Relaxed structures: P63/mcm Mn5Ge3(0001) on P42/nmc HfO2(101)

1 cell of Mn5Ge3(0001) on 2 of HfO2(101), with [2-1-10] along [010]; the film is strained by +1.0% and −0.5% in the plane and −0.2% along its normal. The learned potential PET-MAD placed the film on the substrate, for up to three pairs of terminations. DFT then relaxed up to 6 Å on each side of the interface, with the rest of the substrate held and the rest of the film rigid, and the same atoms of each slab alone.

The interface (15 Ge, 28 Hf, 25 Mn and 56 O atoms), relaxed in r2SCAN+rVV10:
124
Lattice="-7.1284 0 0 -3.5642 -6.265 0 0 0 46.08" pbc="T T F"
O -5.362 -0.582 7.038
O -1.798 -0.582 7.038
O -7.128 -4.027 7.241
O -3.564 -4.027 7.241
Hf -8.917 -4.963 7.872
Hf -5.352 -4.963 7.872
Hf -7.116 -1.741 7.969
Hf -3.552 -1.741 7.969
O -5.343 -2.621 8.553
O -1.778 -2.621 8.553
O -7.134 -6.151 8.798
O -3.57 -6.151 8.798
O -8.915 -4.756 9.94
O -5.35 -4.756 9.94
O -7.126 -2.003 10.202
O -3.562 -2.003 10.202
Hf -7.127 -5.988 10.842
Hf -3.563 -5.988 10.842
Hf -5.347 -2.885 10.798
Hf -1.783 -2.885 10.798
O -5.346 -0.586 11.425
O -1.782 -0.586 11.425
O -7.128 -4.116 11.692
O -3.564 -4.116 11.692
O -5.346 -2.7 12.882
O -1.782 -2.7 12.882
O -7.129 -6.243 13.166
O -3.564 -6.243 13.166
Hf -7.128 -3.965 13.757
Hf -3.564 -3.965 13.757
Hf -5.346 -0.832 13.757
Hf -1.782 -0.832 13.757
O -8.911 -4.819 14.348
O -5.346 -4.819 14.348
O -7.128 -2.097 14.632
O -3.564 -2.097 14.632
O -5.346 -0.672 15.813
O -1.782 -0.672 15.813
O -7.128 -4.215 16.098
O -3.564 -4.215 16.098
Hf -8.911 -5.069 16.688
Hf -5.346 -5.069 16.688
Hf -7.129 -1.937 16.688
Hf -3.564 -1.937 16.688
O -5.346 -2.791 17.279
O -1.782 -2.791 17.279
O -7.128 -0.069 17.563
O -3.564 -0.069 17.563
O -8.911 -4.909 18.745
O -5.346 -4.909 18.745
O -7.128 -2.188 19.029
O -3.564 -2.188 19.029
Hf -7.128 -6.174 19.619
Hf -3.564 -6.174 19.619
Hf -5.346 -3.042 19.619
Hf -1.782 -3.042 19.619
O -5.346 -0.763 20.21
O -1.782 -0.763 20.21
O -7.128 -4.306 20.494
O -3.564 -4.306 20.494
O -5.342 -2.879 21.652
O -1.78 -2.882 21.709
O -7.18 -0.161 21.972
O -3.515 -0.163 21.97
Hf -1.783 -1.035 22.495
Hf -7.144 -4.165 22.551
Hf -3.559 -4.167 22.554
Hf -5.346 -0.977 22.63
O -8.913 -5.082 22.892
O -5.354 -4.928 23.303
O -6.998 -2.288 23.44
O -3.683 -2.292 23.446
O -1.773 -0.941 24.505
O -5.323 -0.728 24.785
O -7.322 -4.427 24.968
O -3.387 -4.448 24.959
Hf -5.353 -5.274 25.421
Hf -7.178 -2.116 25.449
Hf -3.546 -2.08 25.457
Hf -8.931 -5.253 25.953
O -5.351 -3.088 25.962
O -1.807 -2.841 26.264
O -0.257 -0.304 26.424
O -3.248 -0.245 26.407
Mn -1.793 -1.053 27.758
Mn -5.336 -3.162 27.899
Ge -4.669 -5.182 29.042
Ge -7.449 -2.764 29.032
Ge -3.986 -1.523 29.059
Mn -7.293 -5.26 29.189
Mn -2.643 -3.763 29.165
Mn -6.21 -0.413 29.196
Mn -1.786 -1.051 30.298
Mn -5.367 -3.165 30.395
Ge -6.101 -5.245 31.589
Mn -3.496 -5.237 31.634
Mn -8.04 -3.707 31.63
Ge -3.198 -2.766 31.586
Ge -6.763 -1.449 31.596
Mn -4.481 -0.511 31.638
Mn -1.798 -1.058 32.83
Mn -5.358 -3.166 32.862
Mn -7.21 -5.245 34.09
Ge -4.617 -5.245 34.09
Mn -2.662 -3.733 34.09
Ge -7.523 -2.771 34.09
Ge -3.959 -1.453 34.09
Mn -6.227 -0.492 34.09
Mn -5.367 -3.156 35.332
Mn -1.802 -1.068 35.332
Ge -6.116 -5.245 36.574
Mn -3.523 -5.245 36.574
Mn -8.07 -3.733 36.574
Ge -3.209 -2.771 36.574
Ge -6.774 -1.453 36.574
Mn -4.506 -0.492 36.574
Mn -5.367 -3.156 37.816
Mn -1.802 -1.068 37.816
Mn -7.21 -5.245 39.059
Ge -4.617 -5.245 39.059
Mn -2.662 -3.733 39.059
Ge -7.523 -2.771 39.059
Ge -3.959 -1.453 39.059
Mn -6.227 -0.492 39.059

The strained slab of P63/mcm Mn5Ge3(0001) alone (15 Ge and 25 Mn atoms), relaxed in r2SCAN+rVV10:
40
Lattice="-7.1284 0 0 -3.5642 -6.265 0 0 0 25.6" pbc="T T F"
Mn -5.332 -3.14 6.984
Mn -1.767 -1.078 6.983
Ge -4.557 -5.241 8.113
Ge -7.524 -2.816 8.152
Ge -3.959 -1.402 8.153
Mn -7.155 -5.241 8.601
Mn -2.694 -3.655 8.568
Mn -6.259 -0.565 8.565
Mn -5.344 -3.172 9.617
Mn -1.779 -1.045 9.617
Ge -6.065 -5.242 10.937
Mn -3.472 -5.241 10.949
Mn -8.017 -3.703 10.948
Ge -3.186 -2.757 10.931
Ge -6.749 -1.46 10.928
Mn -4.454 -0.513 10.947
Mn -5.341 -3.16 12.178
Mn -1.775 -1.06 12.178
Mn -7.193 -5.242 13.421
Ge -4.599 -5.242 13.421
Mn -2.645 -3.73 13.421
Ge -7.506 -2.768 13.421
Ge -3.942 -1.451 13.421
Mn -6.209 -0.489 13.421
Mn -5.349 -3.154 14.663
Mn -1.785 -1.065 14.663
Ge -6.099 -5.242 15.906
Mn -3.505 -5.242 15.906
Mn -8.053 -3.73 15.906
Ge -3.192 -2.768 15.906
Ge -6.756 -1.451 15.906
Mn -4.489 -0.489 15.906
Mn -5.349 -3.154 17.148
Mn -1.785 -1.065 17.148
Mn -7.193 -5.242 18.39
Ge -4.599 -5.242 18.39
Mn -2.645 -3.73 18.39
Ge -7.506 -2.768 18.39
Ge -3.942 -1.451 18.39
Mn -6.209 -0.489 18.39

The interface (15 Ge, 28 Hf, 25 Mn and 56 O atoms), relaxed in r2SCAN+rVV10:
124
Lattice="-7.1284 0 0 -3.5642 -6.265 0 0 0 46.08" pbc="T T F"
O -5.362 -0.582 6.743
O -1.798 -0.582 6.743
O -7.128 -4.027 6.947
O -3.564 -4.027 6.947
Hf -8.917 -4.963 7.577
Hf -5.352 -4.963 7.577
Hf -7.116 -1.741 7.674
Hf -3.552 -1.741 7.674
O -5.343 -2.621 8.258
O -1.778 -2.621 8.258
O -7.134 -6.151 8.503
O -3.57 -6.151 8.503
O -8.915 -4.756 9.645
O -5.35 -4.756 9.645
O -7.126 -2.003 9.908
O -3.562 -2.003 9.908
Hf -7.127 -5.988 10.547
Hf -3.563 -5.988 10.547
Hf -5.347 -2.885 10.503
Hf -1.783 -2.885 10.503
O -5.346 -0.586 11.131
O -1.782 -0.586 11.131
O -7.128 -4.116 11.398
O -3.564 -4.116 11.398
O -5.346 -2.7 12.588
O -1.782 -2.7 12.588
O -7.129 -6.243 12.872
O -3.564 -6.243 12.872
Hf -7.128 -3.965 13.463
Hf -3.564 -3.965 13.463
Hf -5.346 -0.832 13.463
Hf -1.782 -0.832 13.463
O -8.911 -4.819 14.053
O -5.346 -4.819 14.053
O -7.128 -2.097 14.337
O -3.564 -2.097 14.337
O -5.346 -0.672 15.519
O -1.782 -0.672 15.519
O -7.128 -4.215 15.803
O -3.564 -4.215 15.803
Hf -8.911 -5.069 16.394
Hf -5.346 -5.069 16.394
Hf -7.129 -1.937 16.394
Hf -3.564 -1.937 16.394
O -5.346 -2.791 16.984
O -1.782 -2.791 16.984
O -7.128 -0.069 17.269
O -3.564 -0.069 17.269
O -8.911 -4.909 18.45
O -5.346 -4.909 18.45
O -7.128 -2.188 18.734
O -3.564 -2.188 18.734
Hf -7.128 -6.174 19.325
Hf -3.564 -6.174 19.325
Hf -5.346 -3.042 19.325
Hf -1.782 -3.042 19.325
O -5.346 -0.763 19.916
O -1.782 -0.763 19.916
O -7.128 -4.306 20.2
O -3.564 -4.306 20.2
O -5.299 -2.951 21.375
O -2.032 -2.796 21.37
O -7.037 -0.079 21.621
O -3.563 -0.177 21.792
Hf -3.522 -4.101 22.242
Hf -1.637 -0.979 22.194
Hf -6.971 -4.233 22.312
Hf -5.345 -1.091 22.337
O -5.227 -5.128 22.926
O -7.136 -2.302 22.925
O -8.846 -4.746 23.014
O -3.99 -2.406 23.402
O -1.812 -1.153 24.202
O -5.968 -0.561 24.223
O -6.873 -4.211 24.578
O -3.635 -4.434 25.055
Hf -7.096 -2.115 25.08
Hf -5.348 -5.567 25.199
Hf -8.715 -5.161 25.175
Hf -3.444 -2.291 25.399
O -3.669 -0.234 25.616
O -8.724 -3.184 25.939
O -5.367 -2.357 26.111
O -0.737 -0.647 26.347
Ge -9.342 -5.794 28.01
Ge -5.89 -4.589 27.974
Mn -5.489 -2.077 28.128
Mn -8.182 -3.551 28.203
Ge -2.971 -1.982 28.294
Mn -0.961 -0.499 28.267
Mn -7.268 -6.151 29.343
Mn -3.722 -4.181 29.268
Ge -8.68 -4.495 30.643
Mn -6.38 -3.567 30.63
Ge -4.43 -2.038 30.607
Mn -6.368 -0.496 30.633
Ge -5.105 -5.835 30.652
Mn -1.836 -2.037 30.734
Mn -7.283 -6.221 31.914
Mn -3.716 -4.109 31.897
Ge -9.445 -5.824 33.169
Ge -5.881 -4.506 33.169
Mn -8.148 -3.545 33.169
Mn -5.568 -2.033 33.169
Ge -2.974 -2.033 33.169
Mn -1.02 -0.521 33.169
Mn -7.288 -6.209 34.411
Mn -3.724 -4.121 34.411
Ge -5.131 -5.824 35.653
Ge -8.695 -4.506 35.653
Mn -6.428 -3.545 35.653
Ge -4.474 -2.033 35.653
Mn -1.88 -2.033 35.653
Mn -6.428 -0.521 35.653
Mn -7.288 -6.209 36.895
Mn -3.724 -4.121 36.895
Ge -9.445 -5.824 38.137
Ge -5.881 -4.506 38.137
Mn -8.148 -3.545 38.137
Mn -5.568 -2.033 38.137
Ge -2.974 -2.033 38.137
Mn -1.02 -0.521 38.137
Mn -7.288 -6.209 39.38
Mn -3.724 -4.121 39.38

The strained slab of P63/mcm Mn5Ge3(0001) alone (15 Ge and 25 Mn atoms), relaxed in r2SCAN+rVV10:
40
Lattice="-7.1284 0 0 -3.5642 -6.265 0 0 0 25.6" pbc="T T F"
Ge -9.461 -5.844 7.046
Ge -5.896 -4.505 7.047
Ge -2.979 -2.041 7.055
Mn -8.183 -3.591 7.328
Mn -5.575 -2.042 7.34
Mn -1.053 -0.493 7.327
Mn -7.297 -6.223 8.288
Mn -3.731 -4.124 8.288
Ge -5.138 -5.825 9.686
Ge -8.702 -4.519 9.689
Mn -6.408 -3.576 9.717
Ge -4.458 -2.04 9.689
Mn -1.87 -2.04 9.714
Mn -6.409 -0.504 9.719
Mn -7.299 -6.224 10.915
Mn -3.733 -4.121 10.915
Ge -9.462 -5.832 12.179
Ge -5.897 -4.514 12.179
Mn -8.165 -3.552 12.179
Mn -5.584 -2.04 12.179
Ge -2.991 -2.04 12.179
Mn -1.036 -0.528 12.179
Mn -7.305 -6.217 13.421
Mn -3.741 -4.129 13.421
Ge -5.148 -5.832 14.663
Ge -8.712 -4.514 14.663
Mn -6.445 -3.552 14.663
Ge -4.49 -2.04 14.663
Mn -1.897 -2.04 14.663
Mn -6.445 -0.528 14.663
Mn -7.305 -6.217 15.906
Mn -3.741 -4.129 15.906
Ge -9.462 -5.832 17.148
Ge -5.897 -4.514 17.148
Mn -8.165 -3.552 17.148
Mn -5.584 -2.04 17.148
Ge -2.991 -2.04 17.148
Mn -1.036 -0.528 17.148
Mn -7.305 -6.217 18.39
Mn -3.741 -4.129 18.39

The interface (15 Ge, 28 Hf, 25 Mn and 56 O atoms), relaxed in r2SCAN+rVV10:
124
Lattice="-7.1284 0 0 -3.5642 -6.265 0 0 0 46.08" pbc="T T F"
O -5.362 -0.582 6.666
O -1.798 -0.582 6.666
O -7.128 -4.027 6.869
O -3.564 -4.027 6.869
Hf -8.917 -4.963 7.5
Hf -5.352 -4.963 7.5
Hf -7.116 -1.741 7.597
Hf -3.552 -1.741 7.597
O -5.343 -2.621 8.181
O -1.778 -2.621 8.181
O -7.134 -6.151 8.426
O -3.57 -6.151 8.426
O -8.915 -4.756 9.568
O -5.35 -4.756 9.568
O -7.126 -2.003 9.831
O -3.562 -2.003 9.831
Hf -5.347 -2.885 10.426
Hf -1.783 -2.885 10.426
Hf -7.127 -5.988 10.47
Hf -3.563 -5.988 10.47
O -5.346 -0.586 11.053
O -1.782 -0.586 11.053
O -7.128 -4.116 11.32
O -3.564 -4.116 11.32
O -5.346 -2.7 12.511
O -1.782 -2.7 12.511
O -7.129 -6.243 12.795
O -3.564 -6.243 12.795
Hf -7.128 -3.965 13.385
Hf -3.564 -3.965 13.385
Hf -5.346 -0.832 13.385
Hf -1.782 -0.832 13.385
O -8.911 -4.819 13.976
O -5.346 -4.819 13.976
O -7.128 -2.097 14.26
O -3.564 -2.097 14.26
O -5.346 -0.672 15.442
O -1.782 -0.672 15.442
O -7.128 -4.215 15.726
O -3.564 -4.215 15.726
Hf -8.911 -5.069 16.317
Hf -5.346 -5.069 16.317
Hf -7.129 -1.937 16.317
Hf -3.564 -1.937 16.317
O -5.346 -2.791 16.907
O -1.782 -2.791 16.907
O -7.128 -0.069 17.192
O -3.564 -0.069 17.192
O -8.911 -4.909 18.373
O -5.346 -4.909 18.373
O -7.128 -2.188 18.657
O -3.564 -2.188 18.657
Hf -7.128 -6.174 19.248
Hf -3.564 -6.174 19.248
Hf -5.346 -3.042 19.248
Hf -1.782 -3.042 19.248
O -5.346 -0.763 19.838
O -1.782 -0.763 19.838
O -7.128 -4.306 20.123
O -3.564 -4.306 20.123
O -1.751 -2.947 21.299
O -5.584 -2.794 21.293
O -3.462 -0.089 21.55
O -7.132 -0.181 21.752
Hf -7.082 -4.108 22.141
Hf -5.198 -0.974 22.128
Hf -3.409 -4.229 22.261
Hf -1.787 -1.106 22.283
O -8.763 -5.105 22.862
O -3.585 -2.306 22.892
O -5.309 -4.747 22.964
O -7.575 -2.478 23.356
O -5.447 -1.088 24.11
O -2.358 -0.586 24.18
O -3.308 -4.277 24.516
Hf -5.139 -5.171 25.114
Hf -3.544 -2.125 25.066
Hf -8.972 -5.622 25.182
O -7.246 -4.503 25.221
Hf -7.074 -2.235 25.341
O -5.244 -3.167 25.598
O -7.252 -0.225 25.727
O -1.854 -2.433 26.09
O -4.333 -0.726 26.321
Mn -7.099 -4.441 27.21
Ge -5.634 -6.076 28.227
Ge -9.353 -4.834 28.208
Mn -1.837 -2.342 28.255
Ge -6.401 -2.364 28.37
Mn -4.438 -0.781 28.377
Mn -4.47 -3.888 28.652
Mn -7.13 -0.247 29.499
Mn -7.135 -4.497 29.629
Ge -8.555 -6.185 30.847
Ge -7.888 -2.393 30.8
Ge -5.003 -4.879 30.939
Mn -2.704 -3.921 30.923
Mn -2.714 -0.878 30.889
Mn -5.295 -2.394 30.955
Mn -7.188 -4.469 32.115
Mn -7.162 -0.346 32.117
Ge -5.777 -6.203 33.379
Ge -9.341 -4.885 33.379
Mn -4.48 -3.923 33.379
Ge -6.435 -2.411 33.379
Mn -1.9 -2.411 33.379
Mn -4.48 -0.899 33.379
Mn -7.184 -4.5 34.621
Mn -7.184 -0.323 34.621
Ge -8.591 -6.203 35.863
Ge -5.027 -4.885 35.863
Mn -2.76 -3.923 35.863
Ge -7.934 -2.411 35.863
Mn -5.34 -2.411 35.863
Mn -2.76 -0.899 35.863
Mn -7.184 -4.5 37.105
Mn -7.184 -0.323 37.105
Ge -5.777 -6.203 38.347
Ge -9.341 -4.885 38.347
Mn -4.48 -3.923 38.347
Ge -6.435 -2.411 38.347
Mn -1.9 -2.411 38.347
Mn -4.48 -0.899 38.347
Mn -7.184 -4.5 39.59

The strained slab of P63/mcm Mn5Ge3(0001) alone (15 Ge and 25 Mn atoms), relaxed in r2SCAN+rVV10:
40
Lattice="-7.1284 0 0 -3.5642 -6.265 0 0 0 25.6" pbc="T T F"
Mn -7.177 -4.037 6.367
Ge -5.764 -5.774 7.535
Ge -9.373 -4.423 7.549
Ge -6.424 -1.927 7.534
Mn -4.532 -3.511 7.93
Mn -1.874 -1.97 7.936
Mn -4.499 -0.383 7.926
Mn -3.621 -6.138 8.845
Mn -7.181 -4.034 9.038
Ge -8.591 -5.739 10.295
Ge -5.023 -4.434 10.3
Mn -2.729 -3.483 10.319
Ge -7.91 -1.954 10.296
Mn -5.317 -1.96 10.322
Mn -2.736 -0.414 10.318
Mn -3.622 -6.141 11.528
Mn -7.185 -4.038 11.557
Ge -5.787 -5.749 12.8
Ge -9.351 -4.431 12.8
Mn -4.49 -3.47 12.8
Ge -6.445 -1.958 12.8
Mn -1.91 -1.958 12.8
Mn -4.49 -0.446 12.8
Mn -3.63 -6.134 14.042
Mn -7.194 -4.046 14.042
Ge -8.602 -5.749 15.284
Ge -5.037 -4.431 15.284
Mn -2.77 -3.47 15.284
Ge -7.944 -1.958 15.284
Mn -5.351 -1.958 15.284
Mn -2.77 -0.446 15.284
Mn -3.63 -6.134 16.527
Mn -7.194 -4.046 16.527
Ge -5.787 -5.749 17.769
Ge -9.351 -4.431 17.769
Mn -4.49 -3.47 17.769
Ge -6.445 -1.958 17.769
Mn -1.91 -1.958 17.769
Mn -4.49 -0.446 17.769
Mn -7.194 -4.046 19.011
